Relaxed surfaces of ScNi4Si (Cmmm)

Miller indices refer to the conventional cell with roughly a = 4.9 Å, b = 7.9 Å, c = 3.8 Å. A slab's termination, or an adsorbate's site, needn't be the most stable one. Unless it was free, the lattice is the bulk crystal's, which may come from another functional.

A (110) slab (16 Ni, 4 Sc and 4 Si atoms), relaxed in r2SCAN with the first 9 atoms held:
24
Lattice="3.9096 0 0 0 4.6358 0 0 0 30.0493" pbc="T T F"
Ni 0 2.278 12.989
Ni 1.955 1.045 13.657
Si 1.955 3.363 13.657
Ni 0 4.448 14.324
Sc 0 2.091 15.725
Ni 1.955 4.408 15.725
Ni 0 4.369 17.127
Si 1.955 0.818 17.794
Ni 1.955 3.136 17.794
Ni 1.955 0.419 7.472
Sc 0 2.495 7.651
Ni 0 0.166 8.829
Ni 1.955 3.548 9.428
Si 1.955 1.239 9.55
Ni 0 2.33 10.204
Ni 1.955 2.32 11.584
Sc 0 4.62 11.612
Ni 0 1.906 18.444
Ni 1.955 1.871 19.871
Sc 0 4.186 19.86
Ni 0 1.811 21.388
Ni 1.955 0.524 21.803
Si 1.955 2.901 21.951
Ni 0 4.063 22.387

A (010) slab (16 Ni, 4 Sc and 4 Si atoms), relaxed in r2SCAN with the first 9 atoms held:
24
Lattice="3.9096 0 0 0 4.8578 0 0 0 29.4203" pbc="T T F"
Ni 0 0 12.672
Ni 1.955 1.214 13.373
Ni 1.955 3.643 13.373
Ni 0 2.429 14.073
Sc 0 0 15.347
Si 1.955 2.429 15.347
Ni 0 2.429 16.621
Ni 1.955 1.214 17.321
Ni 1.955 3.643 17.321
Si 1.955 2.429 7.434
Sc 0 0 7.654
Ni 0 2.429 8.615
Ni 1.955 1.207 9.407
Ni 1.955 3.651 9.407
Ni 0 0 10.148
Si 1.955 0 11.4
Sc 0 2.429 11.353
Ni 0 0 18.055
Si 1.955 0 19.292
Sc 0 2.429 19.3
Ni 0 0 20.735
Ni 1.955 1.26 21.124
Ni 1.955 3.597 21.124
Ni 0 2.429 21.704

A (131) slab (48 Ni, 12 Sc and 12 Si atoms), relaxed in r2SCAN:
72
Lattice="6.0643 0 0 1.1495 12.4182 0 0 0 26.8496" pbc="T T F"
Ni 6.625 12.11 7.763
Si 3.779 0.912 8.435
Ni 5.894 1.916 8.446
Ni 2.833 12.24 8.434
Ni 2.36 6.011 8.467
Si 4.468 7.06 8.489
Ni 6.54 7.915 8.491
Ni 1.544 10.177 8.509
Ni 0.913 4.147 8.556
Sc 4.846 10.306 8.637
Sc 4.2 4.06 8.668
Ni 2.037 2.076 9.337
Ni 2.667 8.216 9.389
Ni 2.993 0.041 10.433
Ni 4.238 2.096 10.392
Si 6.34 3.102 10.434
Ni 4.857 8.3 10.396
Si 0.886 9.253 10.437
Ni 2.963 10.358 10.439
Sc 7.188 12.405 10.392
Ni 2.368 4.169 10.476
Sc 0.585 6.212 10.493
Ni 3.617 6.221 10.458
Ni 5.174 10.447 11.414
Ni 4.58 4.229 11.463
Ni 4.321 0.157 12.446
Sc 2.514 2.222 12.398
Ni 5.551 2.224 12.411
Ni 0.719 4.285 12.413
Sc 3.099 8.432 12.404
Ni 6.127 8.448 12.44
Ni 1.299 10.501 12.373
Si 3.383 11.529 12.417
Si 2.8 5.336 12.452
Ni 4.893 6.369 12.489
Ni 0.461 0.233 13.409
Ni 1.036 6.452 13.44
Ni 2.668 0.316 14.36
Si 4.761 1.349 14.398
Ni 0.778 2.4 14.436
Ni 2.011 4.461 14.439
Ni 3.24 6.528 14.404
Si 5.327 7.575 14.433
Ni 2.584 10.655 14.41
Sc 5.612 10.671 14.445
Sc 5.047 4.463 14.451
Ni 1.347 8.602 14.476
Ni 2.981 2.456 15.386
Ni 3.537 8.656 15.436
Sc 0.912 0.473 16.356
Ni 3.945 0.464 16.392
Ni 5.193 2.516 16.374
Si 1.221 3.583 16.415
Ni 4.569 6.644 16.416
Ni 5.748 8.745 16.411
Si 1.76 9.85 16.413
Ni 3.324 4.589 16.458
Sc 1.523 6.698 16.458
Ni 3.854 10.804 16.454
Ni 5.524 4.609 17.513
Ni 6.044 10.887 17.46
Sc 3.361 2.625 18.182
Sc 3.865 8.797 18.213
Ni 0.584 2.538 18.294
Ni 1.102 8.926 18.341
Ni 5.202 0.674 18.383
Ni 1.667 4.769 18.404
Si 3.783 5.773 18.415
Ni 5.878 6.863 18.416
Ni 2.171 11.188 18.358
Si 4.243 12.043 18.36
Ni 2.086 6.994 19.087

A (100) slab (40 Ni, 10 Sc and 10 Si atoms), relaxed in r2SCAN:
60
Lattice="7.8192 0 0 0 7.8971 0 0 0 27.0446" pbc="T T F"
Ni 5.864 1.304 7.698
Ni 5.864 6.593 7.698
Si 5.864 3.949 8.509
Ni 3.937 2.719 8.708
Ni 7.792 2.719 8.708
Si 1.955 3.949 8.724
Ni 3.937 5.178 8.708
Ni 7.792 5.178 8.708
Sc 3.95 0 8.844
Sc 7.779 0 8.844
Ni 1.955 1.93 9.801
Ni 1.955 5.967 9.801
Ni 5.864 1.962 9.9
Ni 5.864 5.935 9.9
Si 1.955 0 11.073
Ni 0.002 1.282 11.12
Ni 3.908 1.282 11.12
Sc 3.931 3.949 11.069
Sc 7.798 3.949 11.069
Ni 0.002 6.615 11.12
Ni 3.908 6.615 11.12
Si 5.864 0 11.191
Ni 1.955 1.999 12.28
Ni 5.864 1.991 12.324
Ni 1.955 5.898 12.28
Ni 5.864 5.906 12.324
Sc 0 0 13.522
Sc 3.91 0 13.522
Ni 0 2.68 13.522
Ni 3.91 2.68 13.522
Si 1.955 3.949 13.508
Si 5.864 3.949 13.537
Ni 0 5.218 13.522
Ni 3.91 5.218 13.522
Ni 1.955 1.991 14.72
Ni 1.955 5.906 14.72
Ni 5.864 1.999 14.765
Ni 5.864 5.898 14.765
Si 1.955 0 15.854
Ni 3.912 1.282 15.925
Ni 7.817 1.282 15.925
Ni 3.912 6.615 15.925
Ni 7.817 6.615 15.925
Si 5.864 0 15.972
Sc 0.021 3.949 15.976
Sc 3.888 3.949 15.976
Ni 1.955 1.962 17.144
Ni 1.955 5.935 17.144
Ni 5.864 1.93 17.244
Ni 5.864 5.967 17.244
Sc 0.04 0 18.2
Sc 3.87 0 18.2
Ni 0.028 2.719 18.337
Ni 3.882 2.719 18.337
Si 5.864 3.949 18.321
Ni 0.028 5.178 18.337
Ni 3.882 5.178 18.337
Si 1.955 3.949 18.536
Ni 1.955 1.304 19.346
Ni 1.955 6.593 19.346

A (041) slab (48 Ni, 12 Sc and 12 Si atoms), relaxed in r2SCAN:
72
Lattice="9.0901 0 0 2.5961 9.3624 0 0 0 25.4739" pbc="T T F"
Sc 9.052 0.008 7.827
Ni 4.509 1.264 8.118
Ni 5.794 5.96 8.112
Si 2.336 1.813 8.368
Ni 6.832 1.925 8.439
Si 3.66 6.604 8.368
Ni 8.091 6.648 8.447
Ni 8.773 8.876 8.438
Ni 7.398 4.178 8.451
Ni 10.462 7.142 8.537
Ni 9.173 2.523 8.562
Sc 4.752 3.724 9.299
Sc 6.064 8.4 9.306
Ni 9.27 4.986 9.701
Ni 7.896 0.345 9.91
Ni 1.127 0.951 10.108
Si 5.664 0.959 10.106
Ni 1.805 3.285 10.087
Ni 2.451 5.617 10.086
Si 6.983 5.619 10.096
Ni 3.066 7.968 10.104
Ni 3.455 1.565 10.38
Ni 4.755 6.242 10.381
Sc 8.003 2.839 10.948
Sc 9.311 7.486 10.905
Ni 3.504 4.077 11.603
Ni 4.785 8.745 11.591
Si 10.347 4.689 11.827
Ni 4.511 0.009 11.861
Si 9.054 0.014 11.884
Ni 5.155 2.351 11.889
Ni 5.818 4.693 11.886
Ni 6.469 7.024 11.859
Ni 6.799 0.629 12.135
Ni 8.137 5.313 12.066
Sc 2.301 1.889 12.735
Sc 3.591 6.559 12.739
Ni 8.183 7.82 13.339
Ni 6.844 3.136 13.408
Ni 8.512 1.424 13.614
Si 4.635 3.76 13.646
Ni 9.164 3.755 13.588
Ni 9.827 6.098 13.585
Si 5.927 8.435 13.59
Ni 10.471 8.44 13.613
Ni 2.388 4.371 13.871
Ni 3.703 9.066 13.882
Sc 6.979 5.61 14.526
Sc 5.671 0.962 14.569
Ni 1.136 2.207 15.093
Ni 2.437 6.884 15.094
Ni 2.826 0.481 15.37
Ni 3.44 2.832 15.388
Si 7.999 2.83 15.377
Ni 4.086 5.164 15.387
Ni 4.765 7.497 15.366
Si 9.317 7.49 15.368
Ni 7.085 8.104 15.564
Ni 5.712 3.462 15.773
Sc 8.917 0.048 16.168
Sc 10.23 4.725 16.175
Ni 4.519 1.306 16.937
Ni 5.808 5.925 16.912
Ni 6.891 1.8 17.027
Ni 7.584 4.271 17.023
Ni 8.15 6.523 17.035
Ni 8.805 8.935 17.036
Si 2.232 1.845 17.106
Si 3.556 6.635 17.106
Ni 9.188 2.488 17.361
Ni 10.473 7.184 17.356
Sc 5.93 8.441 17.647

A (201) slab (40 Ni, 10 Sc and 10 Si atoms), relaxed in r2SCAN:
60
Lattice="6.0643 0 0 -1.8447 11.9875 0 0 0 25.2158" pbc="T T F"
Si -1.544 11.755 7.627
Ni 2.047 0.773 8.495
Ni -0.124 1.811 8.516
Ni 3.798 9.854 8.483
Ni 2.464 11.872 8.541
Ni 4.811 4.023 8.565
Ni 3.389 5.853 8.581
Ni 0.999 6.627 8.559
Ni -1.081 7.674 8.588
Sc 0.5 9.929 8.642
Sc 1.481 3.974 8.694
Si 3.832 2.016 9.387
Si 2.802 7.916 9.377
Ni 3.011 0.015 10.524
Ni 1.768 2.056 10.514
Ni 3.404 3.973 10.545
Ni 0.799 8.039 10.506
Ni 4.646 8.99 10.531
Ni 2.444 9.952 10.464
Sc 6.044 0.031 10.557
Ni -0.445 3.021 10.556
Ni 2.1 6.002 10.576
Sc 5.141 5.993 10.588
Si 1.341 4.071 11.631
Si 0.378 10.062 11.571
Ni 1.798 0.136 12.59
Ni 0.512 2.162 12.608
Sc 3.544 2.162 12.608
Ni 5.29 4.188 12.626
Ni 3.093 5.174 12.647
Ni 0.892 6.129 12.633
Ni -0.411 8.156 12.608
Sc 2.621 8.156 12.608
Ni 4.351 10.183 12.582
Ni 2.15 11.138 12.568
Si 5.747 0.253 13.585
Si 4.865 6.25 13.645
Sc 0.102 10.319 14.628
Ni 3.143 10.31 14.64
Ni 3.684 0.352 14.671
Ni 1.469 1.303 14.66
Ni 5.32 2.269 14.702
Sc 1.043 4.294 14.659
Ni 4.076 4.31 14.692
Ni 0.596 7.322 14.684
Ni 4.444 8.273 14.71
Ni 2.799 6.36 14.751
Si 3.256 2.309 15.828
Si 2.441 8.396 15.839
Sc 5.607 0.351 16.522
Sc 4.743 6.383 16.573
Ni 0.26 8.638 16.628
Ni 1.854 10.459 16.634
Ni 2.276 0.301 16.65
Ni 1.147 2.514 16.699
Ni 5.041 3.552 16.721
Ni 2.779 4.44 16.675
Ni 1.445 6.458 16.732
Ni 4.244 9.685 16.657
Si 0.723 4.557 17.589

A (001) slab (16 Ni, 4 Sc and 4 Si atoms), relaxed in r2SCAN with the first 12 atoms held:
24
Lattice="4.6358 0 0 -2.0906 4.1377 0 0 0 28.5835" pbc="T T F"
Ni 2.318 0 11.36
Ni -1.045 2.069 11.36
Si 1.273 2.069 11.36
Sc 0 0 13.314
Ni 2.358 1.401 13.314
Ni 0.188 2.736 13.314
Ni 2.318 0 15.269
Ni -1.045 2.069 15.269
Si 1.273 2.069 15.269
Sc 0 0 17.224
Ni 2.358 1.401 17.224
Ni 0.188 2.736 17.224
Si 1.273 2.069 7.445
Ni 2.318 0 7.494
Ni -1.045 2.069 7.494
Sc 0 0 9.335
Ni 2.357 1.402 9.406
Ni 0.188 2.736 9.406
Ni 2.318 0 19.198
Ni -1.045 2.069 19.198
Si 1.273 2.069 19.164
Sc 0 0 20.795
Ni 2.323 1.423 21.145
Ni 0.222 2.715 21.145

A (221) slab (48 Ni, 12 Sc and 12 Si atoms), relaxed in r2SCAN:
72
Lattice="9.0901 0 0 -2.1323 9.0231 0 0 0 25.8716" pbc="T T F"
Sc 0.197 0.058 7.793
Ni 3.43 3.105 8.191
Ni 2.323 7.639 8.191
Ni 6.134 0.428 8.413
Ni 1.188 2.534 8.375
Si 5.674 2.627 8.385
Ni 5.021 4.97 8.446
Si 4.62 7.173 8.351
Ni 0.003 7.391 8.405
Ni 7.879 2.025 8.731
Ni 6.812 6.548 8.7
Sc 3.428 0.777 9.34
Sc 2.476 5.317 9.398
Ni 6.872 4.095 9.7
Ni 5.751 8.57 9.853
Si -0.018 3.476 10.114
Ni -0.54 5.734 10.15
Ni 0.523 1.196 10.206
Ni 4.559 3.469 10.234
Ni 3.461 7.962 10.215
Si -1.118 7.937 10.256
Ni 2.223 2.882 10.495
Ni 1.161 7.377 10.496
Sc 6.724 1.6 11.089
Sc 5.651 6.072 11.087
Ni 2.158 0.301 11.721
Ni 1.092 4.812 11.699
Ni 3.861 1.977 12.029
Ni 7.859 4.24 11.958
Ni 2.782 6.489 12.043
Si 2.266 8.737 12.042
Ni 6.793 8.766 12.018
Si 3.312 4.219 12.067
Ni 5.556 3.638 12.38
Ni 4.492 8.155 12.358
Sc 1 2.399 12.944
Sc -0.069 6.881 12.927
Ni 5.53 1.125 13.514
Ni 4.466 5.642 13.492
Si 7.756 0.543 13.829
Ni 7.24 2.791 13.828
Si 6.709 5.061 13.805
Ni 6.161 7.303 13.843
Ni 3.229 0.514 13.853
Ni 2.162 5.04 13.913
Ni -0.16 4.468 14.173
Ni -1.227 8.979 14.151
Sc 4.37 3.207 14.785
Sc 3.298 7.68 14.783
Ni -0.23 1.903 15.376
Ni -1.292 6.398 15.377
Si 2.05 1.343 15.615
Ni 5.463 5.811 15.637
Ni 6.56 1.318 15.656
Ni 1.472 3.546 15.722
Ni 0.409 8.084 15.665
Si 0.949 5.804 15.758
Ni 4.27 0.71 16.019
Ni 3.15 5.185 16.172
Sc 7.546 3.963 16.473
Sc 6.593 8.503 16.532
Ni 2.143 7.255 17.141
Ni 3.21 2.731 17.172
Ni 5.001 4.31 17.425
Ni 0.928 1.889 17.466
Si 5.401 2.107 17.52
Ni -0.256 6.746 17.496
Si 4.347 6.652 17.486
Ni 3.887 8.852 17.458
Ni 7.698 1.641 17.68
Ni 6.591 6.175 17.681
Sc 2.867 0.199 18.078

A (111) slab (20 Ni, 5 Sc and 5 Si atoms), relaxed in r2SCAN with the first 11 atoms held:
30
Lattice="4.6358 0 0 2.0906 5.6925 0 0 0 28.1461" pbc="T T F"
Ni 2.318 1.343 11.713
Ni 2.278 3.704 12.171
Sc 4.636 2.685 13.133
Si 3.363 5.531 13.133
Ni 5.681 5.531 13.133
Ni 2.358 1.666 14.096
Ni 2.318 4.028 14.554
Ni 4.823 0.696 15.013
Si 1.273 2.524 15.975
Ni 3.591 2.524 15.975
Sc 4.636 5.37 15.975
Ni 0.993 0.114 7.512
Si 3.364 0.175 7.481
Sc 2.123 3.217 7.785
Ni 4.456 1.946 8.412
Ni 4.422 4.332 8.808
Ni 2.263 1.022 9.321
Sc 4.64 0.024 10.323
Si 3.393 2.835 10.313
Ni 1.067 2.866 10.276
Ni 4.454 4.674 11.24
Ni 2.358 4.365 16.934
Ni 4.877 1.01 17.402
Ni 4.836 3.378 17.851
Sc 2.558 2.337 18.719
Ni 3.609 5.201 18.807
Si 5.954 5.189 18.873
Ni 4.931 1.362 19.785
Ni 4.9 3.696 20.181
Ni 2.69 0.55 20.506

A (130) slab (40 Ni, 10 Sc and 10 Si atoms), relaxed in r2SCAN:
60
Lattice="7.8192 0 0 0 8.2878 0 0 0 26.4721" pbc="T T F"
Si 5.864 2.31 7.618
Ni 5.864 6.803 7.673
Ni 0.006 3.018 8.586
Ni 3.904 3.018 8.586
Ni 5.864 4.438 8.594
Ni 0.019 5.744 8.625
Ni 3.89 5.744 8.625
Sc 4.064 0.273 8.771
Sc 7.665 0.273 8.771
Ni 1.955 4.367 8.782
Ni 1.955 2.259 9.715
Si 1.955 6.425 9.655
Si 5.864 6.382 9.804
Ni 5.864 2.319 9.852
Ni 1.955 0.125 10.815
Sc 0.013 4.267 10.902
Sc 3.896 4.267 10.902
Ni 0.005 7.002 10.87
Ni 3.905 7.002 10.87
Ni 5.864 0.131 10.963
Ni 0.001 1.537 10.984
Ni 3.909 1.537 10.984
Ni 1.955 6.281 12.032
Si 1.955 2.128 12.052
Ni 5.864 6.289 12.098
Si 5.864 2.125 12.151
Sc 0 0 13.236
Sc 3.91 0 13.236
Ni 0.005 2.749 13.204
Ni 3.905 2.749 13.204
Ni 1.955 4.137 13.214
Ni 5.864 4.151 13.258
Ni 3.914 5.539 13.268
Ni 7.814 5.539 13.268
Si 1.955 6.162 14.321
Ni 1.955 1.999 14.374
Ni 5.864 2.007 14.44
Si 5.864 6.16 14.42
Ni 3.91 6.75 15.489
Ni 7.818 6.75 15.489
Ni 1.955 8.157 15.509
Ni 3.914 1.285 15.602
Ni 7.815 1.285 15.602
Sc 3.923 4.021 15.57
Sc 7.806 4.021 15.57
Ni 5.864 8.163 15.657
Ni 1.955 5.969 16.62
Si 1.955 1.906 16.668
Si 5.864 1.863 16.817
Ni 5.864 6.028 16.757
Ni 5.864 3.921 17.69
Sc 0.154 8.015 17.701
Sc 3.755 8.015 17.701
Ni 3.929 2.544 17.847
Ni 7.8 2.544 17.847
Ni 1.955 3.85 17.878
Ni 3.916 5.27 17.886
Ni 7.813 5.27 17.886
Ni 1.955 1.485 18.799
Si 1.955 5.977 18.854

A (021) slab (20 Ni, 5 Sc and 5 Si atoms), relaxed in r2SCAN with the first 11 atoms held:
30
Lattice="4.8578 0 0 -2.4289 5.5566 0 0 0 27.8945" pbc="T T F"
Si 0 4.181 11.617
Ni 2.429 0.905 12.11
Sc 0 0 13.006
Ni -1.214 2.778 13.006
Ni 1.214 2.778 13.006
Ni 0 4.651 13.903
Si 2.429 1.375 14.395
Ni 2.429 3.656 14.888
Sc 0 2.751 15.785
Ni -1.214 5.529 15.785
Ni 1.214 5.529 15.785
Ni 1.261 2.754 7.574
Ni 3.597 2.754 7.574
Sc 2.429 0.249 7.755
Ni 2.429 4.673 8.325
Si 0 1.394 8.813
Ni 0 3.73 9.319
Ni 1.211 0.037 10.239
Ni 3.647 0.037 10.239
Sc 2.429 2.816 10.194
Ni 0 1.91 11.111
Ni 2.429 1.848 16.701
Si 2.429 4.143 17.177
Ni 0 0.855 17.645
Sc 0 5.417 18.463
Ni 1.214 2.765 18.558
Ni 3.643 2.765 18.558
Ni 2.429 4.623 19.546
Si 0 1.279 19.862
Ni 0 3.508 20.411
